Relaxed structures from a DFT study of these cases:
- N on O's site near the interface of amorphous HfO2 on amorphous InGaZn4O7
- N on O's site with added H near the interface of amorphous HfO2 on amorphous InGaZn4O7

They can include metastable forms and reference structures, such as a clean host or a free molecule. Learned potentials proposed many of the starting structures, and made any amorphous part.

A periodic cell (Ga11Hf40In11NO156Zn44, charge +3, net moment 2 μB), relaxed in HSE06:
263
Lattice="11 0 0 0 11 0 0 0 26.5684" pbc="T T T"
O 4.437 8.592 0.053
O 2.976 6.455 0.592
O 10.986 7.133 0.578
In 1.561 2.497 0.809
O 6.83 8.961 0.854
O 9.727 9.528 0.869
Zn 0.187 10.807 1.006
Zn 7.356 7.072 1.059
O 6.178 5.524 1.295
Zn 2.843 8.373 1.258
Zn 5.865 1.756 1.416
O 1.359 4.458 1.397
O 1.847 9.936 1.519
In 7.991 10.528 1.535
O 5.154 10.935 1.525
Zn 4.408 5.959 1.903
O 10.876 1.585 1.985
Zn 10.148 8.005 2.151
Zn 3.323 10.987 2.218
O 7.789 1.415 2.292
Zn 5.596 9.139 2.398
O 2.635 1.805 2.457
O 5.33 3.213 2.555
O 8.864 4.054 2.634
Zn 6.889 4.281 2.638
O 8.462 7.208 2.735
O 4.279 7.821 2.731
Ga 9.301 2.302 2.755
Zn 1.536 5.147 3.124
O 3.453 5.455 3.633
O 7.035 9.922 3.575
Zn 0.972 1.746 3.659
In 3.721 3.15 3.739
O 0.146 6.268 3.897
In 8.965 5.626 4.032
O 10.255 9.053 3.952
O 3.901 10.481 4.111
O 1.716 3.45 4.392
Ga 3.728 7.185 4.375
Zn 8.177 8.615 4.391
Zn 5.718 0.079 4.455
O 9.914 1.771 4.509
O 7.009 4.786 4.569
O 2.171 8.238 4.642
Ga 0.378 7.841 4.827
Zn 10.066 10.83 4.828
O 4.994 1.97 5.023
O 1.174 0.235 5.098
Ga 2.615 9.962 5.24
Zn 6.379 3.232 5.434
Zn 0.775 4.663 5.626
O 8.118 7.114 5.585
O 9.799 4.818 5.807
O 4.903 7.337 5.76
Zn 6.382 6.053 5.97
Zn 9.472 2.914 6.122
O 8.852 10.225 6.234
O 5.902 10.737 6.486
Ga 1.086 1.414 6.559
O 0.021 7.884 6.633
Zn 4.59 1.263 6.765
O 7.683 2.274 6.777
O 5.284 4.415 6.799
O 1.94 5.762 6.781
O 0.404 3.05 6.927
Zn 5.133 8.893 6.919
Ga 7.621 0.35 6.997
O 3.032 9.388 6.998
In 9.288 6.454 7.149
O 2.728 1.082 7.316
Zn 3.596 5.016 7.279
O 10.791 0.525 7.589
Zn 10.235 9.474 7.556
Zn 1.848 7.62 7.705
O 7.478 5.49 7.982
Zn 0.928 4.498 8.244
In 6.486 3.622 8.402
O 5.113 2.026 8.508
Ga 2.46 10.532 8.463
O 10.504 5.652 8.637
O 6.006 8.339 8.601
O 7.608 0.127 8.838
O 9.159 8.098 8.837
O 0.97 9.42 8.882
O 2.683 4.176 8.954
Zn 3.245 2.354 9.237
O 3.147 7.218 9.199
Ga 0.099 1.07 9.266
Zn 5.679 0.487 9.508
O 3.984 10.477 9.537
In 6.621 6.441 9.604
O 10.592 3.006 9.667
O 1.833 1.001 9.769
Zn 4.418 8.551 9.849
In 7.56 9.264 9.877
O 5.277 4.883 9.993
Ga 9.947 6.732 9.965
O 7.251 3.017 10.393
In 3.244 5.587 10.462
O 10.076 0.347 10.563
Zn 8.033 1.226 10.642
N 10.329 3.32 10.839
In 0.055 9.338 10.798
O 8.478 5.994 10.851
O 0.304 7.236 11.074
O 6.442 7.857 11.101
O 3.87 2.192 11.16
O 6.608 10.923 11.181
Zn 5.475 3.395 11.381
O 9.026 8.926 11.424
Zn 8.455 4.155 11.475
In 3.353 0.116 11.569
O 4.185 9.133 11.794
O 1.972 4.779 12.006
O 1.588 10.008 12.025
Zn 10.518 1.521 12.15
Zn 2.413 2.913 12.236
O 3.932 6.566 12.251
Zn 2.535 8.239 12.297
Zn 8.324 7.284 12.434
O 8.709 1.353 12.581
Zn 0.535 5.972 12.691
Ga 5.258 7.835 12.653
Zn 8.685 10.33 12.668
O 1.097 1.69 13.044
Zn 6.187 0.158 13.105
O 5.155 4.024 13.197
O 4.274 0.541 13.445
O 8.301 4.139 13.4
Zn 3.477 5.131 13.588
O 6.699 7.049 13.551
O 9.785 6.581 13.675
O 1.554 7.401 13.662
Zn 6.571 5.053 13.921
O 10.234 9.933 13.885
Zn 1.038 10.798 13.899
O 6.568 1.862 14.079
O 7.35 9.874 14.066
Ga 8.299 2.413 14.189
O 2.942 3.085 14.202
Zn 10.784 8.125 14.382
O 10.884 4.145 14.613
O 4.633 8.326 14.557
Hf 4.787 2.349 14.764
Hf 1.145 2.689 15.02
O 2.24 9.757 15.016
Zn 4.149 10.267 14.982
Hf 9.344 5.227 15.247
O 9.479 1.46 15.274
O 3.104 5.753 15.422
Hf 2.591 7.703 15.445
Hf 8.859 10.304 15.483
O 7.31 5.807 15.62
Hf 6.558 7.77 15.584
O 1.05 0.876 15.723
O 8.249 3.602 16.009
O 8.494 8.311 16.008
O 4.74 0.807 16.147
O 5.079 3.833 16.07
O 0.701 7.677 16.115
O 7.602 0.446 16.556
O 10.416 9.83 16.641
O 1.927 3.332 16.764
O 5.885 9.178 16.93
O 9.774 5.95 17.045
O 5.42 6.648 16.96
Hf 1.419 10.311 17.009
Hf 3.401 4.713 17.178
O 2.991 8.817 17.165
Hf 8.831 2.041 17.27
Hf 6.659 4.702 17.371
Hf 10.263 7.895 17.545
Hf 5.908 0.14 17.692
O 10.276 3.462 18.043
O 2.076 0.735 18.182
Hf 4.544 7.989 18.191
O 10.279 0.939 18.265
O 7.343 2.96 18.291
O 3.027 6.333 18.334
Hf 0.977 2.324 18.501
O 4.948 4.362 18.494
O 7.714 5.849 18.704
O 0.575 9.22 18.686
O 8.841 8.677 18.874
O 7.586 0.408 18.982
O 4.816 9.936 18.98
O 2.364 3.884 19.139
O 0.191 6.628 19.116
O 5.195 1.555 19.216
Hf 9.59 5.098 19.158
Hf 9.377 10.619 19.609
O 5.669 7.451 19.822
Hf 4.245 3.304 20.078
Hf 1.824 5.698 20.09
Hf 7.258 2.05 20.348
Hf 7.713 7.7 20.258
O 8.69 3.658 20.392
O 0.665 2.065 20.483
Hf 1.213 8.936 20.53
Hf 4.445 0.056 20.574
O 10.963 4.685 20.744
O 2.74 7.568 20.685
O 2.487 10.437 20.657
O 9.033 1.167 20.844
O 9.004 6.404 20.903
O 10.904 10.417 21.048
O 5.942 3.491 21.089
O 3.412 1.768 21.152
O 3.528 4.947 21.212
O 8.392 9.536 21.249
O 6.237 0.558 21.433
Hf 10.056 2.777 21.572
Hf 4.742 7.418 21.682
Hf 1.644 0.885 21.866
O 4.791 9.479 21.857
O -0.001 7.952 22.026
O 6.775 7.99 22.13
O 1.411 5.887 22.32
Hf 10.209 5.911 22.459
O 7.845 2.556 22.65
O 5.762 5.92 22.633
Hf 6.673 10.034 22.684
O 1.675 3.09 22.865
Hf 9.975 9.888 22.874
O 10.874 1.153 22.971
Hf 6.543 4.102 22.973
O 1.552 9.678 22.964
Hf 2.878 4.55 23.122
O 10.304 3.96 23.215
O 8.289 5.501 23.415
O 3.615 7.379 23.359
Hf 1.573 7.655 23.456
O 8.341 10.9 23.54
O 4.614 3.483 23.604
O 2.532 0.896 23.722
O 8.9 8.281 23.769
Hf 7.157 7.1 24.082
O 5.752 0.606 24.216
Hf 0.472 2.486 24.524
O 10.985 6.729 24.491
O 6.128 8.917 24.461
Hf 7.759 1.511 24.623
Hf 4.104 1.859 24.832
O 2.458 5.695 24.776
O 10.8 9.716 24.779
O 7.185 3.578 24.949
Zn 9.119 4.176 24.907
Hf 1.877 10.421 24.951
O 9.531 2.111 25.136
O 5.652 6.117 25.229
O 2.158 8.411 25.274
Hf 3.954 7.131 25.411
O 2.386 2.933 25.483
Hf 9.886 8.114 25.644
O 10.967 4.143 25.728
O 3.684 0.022 25.774
O 8.239 6.994 25.885
O 0.873 0.897 26.014
Hf 5.581 10.181 26.023
Zn 5.917 4.386 26.242
O 7.276 0.404 26.295
O 5.101 2.603 26.373
Hf 1.099 5.663 26.355

A periodic cell (Ga11Hf40In11NO156Zn44, charge +3, net moment 2 μB), relaxed in HSE06:
263
Lattice="11 0 0 0 11 0 0 0 26.5684" pbc="T T T"
O 4.451 8.604 0.017
O 2.987 6.455 0.574
O 10.986 7.153 0.601
In 1.535 2.556 0.783
O 6.821 8.963 0.868
O 9.707 9.544 0.901
Zn 0.128 10.857 0.978
Zn 7.353 7.083 1.075
Zn 2.845 8.386 1.213
O 1.877 10.004 1.24
O 6.174 5.535 1.298
Zn 5.86 1.786 1.414
O 1.342 4.5 1.395
O 5.182 10.956 1.495
In 7.962 10.539 1.56
Zn 4.397 5.959 1.902
O 10.847 1.609 1.981
Zn 3.319 0.033 2.085
Zn 10.109 8.021 2.165
O 7.765 1.439 2.297
O 2.617 1.833 2.414
Zn 5.568 9.157 2.402
O 5.305 3.236 2.552
Zn 6.878 4.289 2.642
O 8.855 4.075 2.662
O 4.234 7.84 2.698
Ga 9.279 2.319 2.768
O 8.443 7.215 2.772
Zn 1.516 5.162 3.127
Zn 0.964 1.759 3.626
O 3.431 5.473 3.631
O 7.018 9.93 3.582
In 3.694 3.157 3.734
O 0.139 6.253 3.955
O 10.246 9.064 3.963
O 3.884 10.523 3.986
In 8.947 5.64 4.072
Zn 5.689 0.109 4.43
O 1.689 3.447 4.394
Ga 3.682 7.214 4.351
O 9.888 1.784 4.517
Zn 8.156 8.643 4.456
O 6.985 4.79 4.566
O 2.145 8.287 4.611
Ga 0.371 7.854 4.843
Zn 10.057 10.848 4.826
O 4.96 2.008 5.041
O 1.181 0.273 5.059
Ga 2.639 10.012 5.173
Zn 6.342 3.264 5.478
Zn 0.74 4.677 5.619
O 8.072 7.119 5.64
O 4.881 7.393 5.704
O 9.763 4.837 5.863
Zn 6.324 6.106 5.875
Zn 9.434 2.922 6.127
O 8.82 10.222 6.211
O 5.897 10.755 6.447
Ga 1.079 1.444 6.517
O 10.947 7.877 6.624
Zn 4.561 1.239 6.766
O 7.662 2.279 6.788
O 1.925 5.713 6.774
O 5.336 4.529 6.855
Zn 5.096 8.92 6.914
O 3.156 9.595 6.908
Ga 7.596 0.354 6.987
O 0.347 3.046 6.95
In 9.267 6.461 7.217
O 2.7 1.194 7.338
Zn 3.609 5.075 7.33
O 10.779 0.522 7.533
Zn 10.203 9.487 7.533
Zn 1.483 7.36 7.966
Zn 0.937 4.445 8.24
O 7.63 5.404 8.161
In 6.498 3.615 8.435
Ga 2.436 10.547 8.402
O 5.12 2.025 8.499
O 10.791 5.924 8.644
O 5.951 8.291 8.615
O 7.563 0.101 8.826
O 0.976 9.386 8.807
O 9.147 8.109 8.86
O 2.692 4.14 8.967
Ga 0.062 1.167 9.182
Zn 3.225 2.308 9.224
O 3.062 7.109 9.191
Zn 5.641 0.472 9.501
O 3.945 10.455 9.516
O 10.564 3.093 9.632
In 6.644 6.42 9.647
O 1.767 0.983 9.736
Zn 4.305 8.494 9.759
In 7.517 9.25 9.885
O 5.295 4.856 10.021
Ga 10.039 6.819 10.051
O 7.261 2.998 10.436
O 10.03 0.43 10.48
In 3.236 5.502 10.498
Zn 8.005 1.195 10.65
In 0.03 9.471 10.725
N 10.328 3.347 10.826
O 8.588 6.01 10.889
O 3.869 2.115 11.149
O 0.425 7.425 11.084
O 6.476 7.829 11.146
O 6.56 10.903 11.182
Zn 5.469 3.335 11.388
O 9.024 8.962 11.405
Zn 8.458 4.17 11.486
In 3.375 0.012 11.576
O 4.028 8.967 11.709
O 1.956 4.685 12.037
O 1.545 10.042 12.022
Zn 10.501 1.525 12.098
Zn 2.278 8.075 12.077
Zn 2.427 2.823 12.243
O 3.925 6.446 12.268
Zn 8.285 7.3 12.444
O 8.707 1.304 12.597
Ga 5.171 7.778 12.636
Zn 8.695 10.297 12.705
Zn 6.212 0.127 13.125
O 1.036 1.703 13.061
Zn 0.573 5.651 13.09
O 5.167 3.95 13.216
O 4.296 0.484 13.433
O 8.312 4.111 13.415
O 6.64 7.009 13.548
Zn 3.495 5.053 13.615
O 9.716 6.6 13.718
O 1.537 7.313 13.66
Zn 6.566 5.03 13.92
O 10.234 9.928 13.922
Zn 1.04 10.795 13.882
O 6.583 1.818 14.117
O 7.353 9.822 14.094
Ga 8.307 2.384 14.189
O 2.924 3.015 14.226
Zn 10.799 8.106 14.339
O 10.981 4.287 14.523
O 4.623 8.316 14.536
Hf 4.791 2.321 14.779
Hf 1.103 2.671 15.026
O 2.237 9.741 14.991
Zn 4.146 10.247 14.988
O 9.557 1.539 15.285
Hf 9.319 5.239 15.269
O 3.103 5.73 15.428
Hf 2.612 7.693 15.392
Hf 8.88 10.275 15.513
O 7.32 5.816 15.617
Hf 6.568 7.78 15.557
O 1.085 0.86 15.724
O 8.255 3.619 16.035
O 8.503 8.315 16.031
O 5.078 3.815 16.072
O 0.72 7.705 16.104
O 4.739 0.784 16.154
O 7.629 0.47 16.532
O 10.427 9.845 16.681
O 1.901 3.328 16.756
O 5.437 6.651 16.946
O 5.899 9.184 16.911
O 9.795 5.949 17.045
Hf 1.449 10.284 16.994
O 3.024 8.797 17.128
Hf 3.395 4.697 17.187
Hf 8.843 2.049 17.289
Hf 6.664 4.708 17.378
Hf 10.303 7.889 17.552
Hf 5.928 0.134 17.687
O 10.297 3.463 18.039
O 2.093 0.709 18.181
Hf 4.559 7.981 18.177
O 10.291 0.947 18.28
O 7.354 2.971 18.305
O 3.044 6.322 18.345
Hf 0.991 2.296 18.503
O 4.955 4.358 18.495
O 7.732 5.85 18.703
O 0.638 9.19 18.676
O 8.879 8.673 18.883
O 7.609 0.419 18.965
O 4.83 9.932 18.967
O 2.382 3.868 19.13
O 0.209 6.618 19.116
O 5.204 1.549 19.21
Hf 9.608 5.092 19.161
Hf 9.388 10.621 19.62
O 5.688 7.453 19.816
Hf 4.258 3.289 20.079
Hf 1.844 5.685 20.096
Hf 7.734 7.695 20.252
Hf 7.275 2.057 20.355
O 8.714 3.658 20.395
O 0.693 2.044 20.485
Hf 1.23 8.925 20.528
Hf 4.465 0.047 20.571
O 10.988 4.677 20.74
O 2.756 7.557 20.698
O 2.512 10.414 20.696
O 9.049 1.171 20.845
O 9.027 6.399 20.901
O 10.922 10.405 21.047
O 5.956 3.495 21.084
O 3.437 1.75 21.171
O 3.531 4.923 21.217
O 8.402 9.54 21.244
O 6.259 0.555 21.421
Hf 10.09 2.774 21.568
Hf 4.766 7.421 21.679
O 4.83 9.475 21.848
Hf 1.664 0.87 21.894
O 0.024 7.946 22.028
O 6.806 7.978 22.125
O 1.427 5.881 22.326
Hf 10.227 5.914 22.461
O 7.849 2.558 22.644
O 5.769 5.92 22.632
Hf 6.718 10.028 22.665
O 1.678 3.069 22.837
Hf 10.024 9.893 22.901
O 10.874 1.154 22.963
Hf 6.554 4.104 22.974
O 1.512 9.694 23.023
Hf 2.879 4.527 23.126
O 10.321 3.965 23.21
O 8.309 5.508 23.417
O 3.642 7.427 23.363
Hf 1.599 7.656 23.46
O 8.371 10.905 23.532
O 4.628 3.481 23.593
O 2.499 0.895 23.776
O 8.936 8.284 23.773
Hf 7.184 7.106 24.085
O 5.773 0.619 24.213
O 6.176 8.929 24.447
Hf 0.49 2.482 24.511
O 0.002 6.74 24.508
Hf 7.775 1.511 24.614
Hf 4.115 1.864 24.83
O 2.472 5.711 24.754
O 10.787 9.758 24.842
O 7.199 3.582 24.947
Zn 9.139 4.172 24.904
O 9.545 2.126 25.128
Hf 1.883 10.417 25.051
O 5.677 6.12 25.223
O 2.148 8.386 25.291
Hf 3.977 7.127 25.399
O 2.409 2.971 25.455
O 10.997 4.149 25.725
Hf 9.895 8.129 25.662
O 3.721 0.042 25.779
O 8.246 7.014 25.899
O 0.866 0.955 26.022
Hf 5.614 10.189 26.004
Zn 5.934 4.395 26.24
O 7.312 0.397 26.284
Hf 1.105 5.7 26.337
O 5.109 2.619 26.367

A periodic cell (Ga11Hf40In11NO156Zn44, charge +2, net moment 1 μB), relaxed in HSE06:
263
Lattice="11 0 0 0 11 0 0 0 26.5684" pbc="T T T"
O 4.435 8.601 0.019
O 2.976 6.452 0.575
O 10.978 7.128 0.571
In 1.487 2.563 0.802
O 6.787 8.967 0.881
O 9.705 9.505 0.918
Zn 0.105 10.84 0.996
Zn 7.315 7.09 1.07
Zn 2.842 8.385 1.233
O 1.873 10.008 1.207
O 6.141 5.537 1.305
Zn 5.855 1.785 1.431
O 1.323 4.51 1.422
O 5.156 10.963 1.485
In 7.966 10.516 1.568
Zn 4.37 5.974 1.923
O 10.823 1.606 1.988
Zn 3.296 0.057 2.079
Zn 10.139 7.932 2.188
O 7.753 1.429 2.286
O 2.582 1.847 2.433
Zn 5.533 9.175 2.424
O 5.292 3.231 2.572
O 8.83 4.086 2.637
Zn 6.849 4.306 2.66
O 4.201 7.849 2.721
Ga 9.253 2.331 2.755
O 8.397 7.232 2.753
Zn 1.443 5.199 3.168
O 3.394 5.487 3.632
O 6.996 9.952 3.579
Zn 0.929 1.798 3.655
In 3.662 3.187 3.736
O 0.059 6.458 3.719
In 8.948 5.66 4.039
O 10.2 9.141 3.95
O 3.882 10.554 3.973
Zn 5.68 0.143 4.439
O 1.656 3.502 4.391
Ga 3.638 7.214 4.391
Zn 8.148 8.644 4.397
O 9.87 1.824 4.508
O 6.998 4.797 4.582
O 2.125 8.34 4.594
Ga 0.343 7.925 4.808
Zn 10.027 10.891 4.823
O 1.183 0.313 5.074
O 4.923 2.04 5.057
Ga 2.64 10.049 5.168
Zn 6.299 3.297 5.502
O 8.071 7.135 5.601
O 4.901 7.435 5.681
Zn 0.863 4.653 5.787
O 9.864 4.889 5.792
Zn 6.323 6.125 5.889
Zn 9.435 2.988 6.095
O 8.845 10.292 6.244
O 5.911 10.797 6.443
Ga 1.083 1.425 6.572
O 2.051 5.903 6.612
O 10.923 7.911 6.585
Zn 4.556 1.253 6.785
O 7.671 2.33 6.782
O 0.343 3.043 6.946
O 5.325 4.564 6.883
Zn 5.113 8.95 6.907
O 3.175 9.643 6.895
Ga 7.605 0.403 6.999
In 9.291 6.491 7.152
O 2.709 1.225 7.388
Zn 3.597 5.157 7.39
Zn 10.224 9.507 7.546
O 10.896 0.452 7.629
Zn 1.529 7.357 7.926
O 7.654 5.432 8.107
In 6.526 3.628 8.435
Ga 2.446 10.533 8.429
O 5.129 2.049 8.505
Zn 0.739 4.263 8.501
O 10.815 5.931 8.579
O 6.002 8.324 8.582
O 7.59 0.14 8.831
O 9.165 8.131 8.831
O 1.063 9.27 8.843
O 2.614 4.168 8.947
O 3.172 7.093 9.145
Zn 3.226 2.34 9.214
Ga 0.081 1.172 9.282
Zn 5.674 0.506 9.512
O 3.992 10.458 9.504
O 10.528 2.984 9.564
In 6.647 6.436 9.601
O 1.821 0.925 9.797
Zn 4.37 8.512 9.776
In 7.551 9.279 9.885
O 5.292 4.879 10.002
Ga 9.98 6.79 9.972
O 7.26 3.014 10.424
O 10.078 0.297 10.518
In 3.258 5.523 10.488
Zn 8.061 1.23 10.665
In 0.078 9.382 10.745
O 8.532 6.029 10.837
N 10.289 3.214 10.881
O 3.864 2.184 11.143
O 0.347 7.273 11.094
O 6.465 7.844 11.1
O 6.609 10.921 11.173
Zn 5.508 3.365 11.384
Zn 8.624 4.165 11.416
O 9.042 8.916 11.417
In 3.355 0.083 11.536
O 4.156 9.07 11.736
Zn 10.571 1.648 12.045
O 1.963 4.733 12.02
O 1.595 9.981 12.024
Zn 2.494 8.19 12.244
Zn 2.41 2.858 12.253
O 3.931 6.519 12.265
Zn 8.326 7.29 12.424
O 8.764 1.291 12.59
Ga 5.248 7.807 12.624
Zn 0.533 5.945 12.678
Zn 8.76 10.314 12.677
Zn 6.221 0.128 13.097
O 1.105 1.634 13.099
O 5.169 3.994 13.202
O 4.299 0.514 13.413
O 8.329 4.113 13.385
O 6.694 7.03 13.537
Zn 3.484 5.09 13.606
O 9.794 6.556 13.668
O 1.566 7.367 13.662
Zn 6.606 5.03 13.88
O 10.253 9.895 13.929
Zn 1.034 10.778 13.881
O 6.593 1.835 14.078
Ga 8.332 2.373 14.124
O 7.375 9.847 14.068
O 2.958 3.061 14.213
Zn 10.799 8.088 14.38
O 4.637 8.318 14.541
O 10.898 4.114 14.638
Hf 4.811 2.329 14.755
Hf 1.154 2.654 15.03
O 2.245 9.763 15.014
Zn 4.155 10.261 14.957
Hf 9.35 5.201 15.238
O 9.47 1.455 15.279
O 3.115 5.74 15.438
Hf 2.62 7.694 15.416
Hf 8.865 10.28 15.498
O 7.316 5.793 15.602
Hf 6.57 7.75 15.569
O 1.027 0.87 15.789
O 8.251 3.614 16.043
O 8.5 8.288 16.016
O 4.755 0.783 16.136
O 5.09 3.807 16.072
O 0.728 7.698 16.119
O 7.619 0.422 16.587
O 10.407 9.82 16.681
O 1.957 3.299 16.776
O 5.899 9.153 16.932
O 9.798 5.935 17.031
O 5.435 6.622 16.956
Hf 1.427 10.273 17.004
O 3.018 8.782 17.146
Hf 3.418 4.687 17.185
Hf 8.846 2.038 17.254
Hf 6.677 4.674 17.357
Hf 10.28 7.871 17.544
Hf 5.912 0.112 17.696
O 10.3 3.443 18.04
O 2.086 0.676 18.213
Hf 4.558 7.962 18.185
O 10.268 0.929 18.287
O 7.343 2.913 18.292
O 3.047 6.303 18.357
Hf 0.992 2.276 18.498
O 4.963 4.329 18.499
O 7.734 5.817 18.694
O 0.618 9.172 18.679
O 8.869 8.646 18.89
O 7.555 0.345 19.022
O 4.806 9.91 18.979
O 0.203 6.599 19.116
O 5.184 1.532 19.22
O 2.373 3.851 19.152
Hf 9.61 5.072 19.151
Hf 9.366 10.604 19.618
O 5.686 7.43 19.823
Hf 4.25 3.275 20.082
Hf 1.838 5.673 20.093
Hf 7.263 2.031 20.347
Hf 7.729 7.675 20.261
O 8.702 3.637 20.382
O 0.683 2.031 20.487
Hf 1.216 8.914 20.526
Hf 4.452 0.031 20.581
O 10.977 4.662 20.744
O 2.747 7.55 20.698
O 2.5 10.399 20.716
O 9.034 1.154 20.846
O 9.016 6.377 20.906
O 10.909 10.392 21.049
O 5.949 3.472 21.092
O 3.427 1.737 21.187
O 3.541 4.93 21.216
O 8.395 9.517 21.257
O 6.237 0.548 21.445
Hf 10.072 2.761 21.566
Hf 4.754 7.397 21.679
Hf 1.65 0.861 21.898
O 4.821 9.454 21.852
O 0.015 7.937 22.026
O 6.793 7.959 22.131
O 1.422 5.874 22.322
Hf 10.224 5.898 22.464
O 5.76 5.901 22.641
O 7.854 2.549 22.651
Hf 6.707 10.011 22.67
O 1.685 3.074 22.848
Hf 10.013 9.876 22.901
O 10.86 1.152 22.958
Hf 6.549 4.084 22.979
O 1.495 9.69 23.039
Hf 2.885 4.532 23.122
O 10.319 3.951 23.211
O 8.3 5.49 23.426
O 3.632 7.409 23.364
Hf 1.588 7.65 23.46
O 8.36 10.892 23.533
O 4.62 3.469 23.603
O 2.446 0.905 23.805
O 8.925 8.268 23.772
Hf 7.172 7.092 24.088
O 5.763 0.615 24.229
Hf 0.496 2.462 24.512
O 10.991 6.725 24.494
O 6.167 8.919 24.453
Hf 7.769 1.495 24.621
Hf 4.096 1.861 24.848
O 2.468 5.696 24.757
Zn 9.136 4.15 24.901
O 10.766 9.749 24.851
O 7.189 3.568 24.956
O 9.541 2.113 25.125
Hf 1.861 10.406 25.078
O 5.664 6.113 25.229
O 2.134 8.372 25.291
Hf 3.963 7.123 25.406
O 2.399 2.96 25.489
O 10.993 4.125 25.734
Hf 9.882 8.114 25.666
O 3.709 0.032 25.772
O 8.225 7.013 25.904
O 0.842 0.947 26.04
Hf 5.604 10.186 26.011
Zn 5.92 4.39 26.247
O 7.319 0.374 26.286
Hf 1.105 5.679 26.341
O 5.101 2.611 26.379
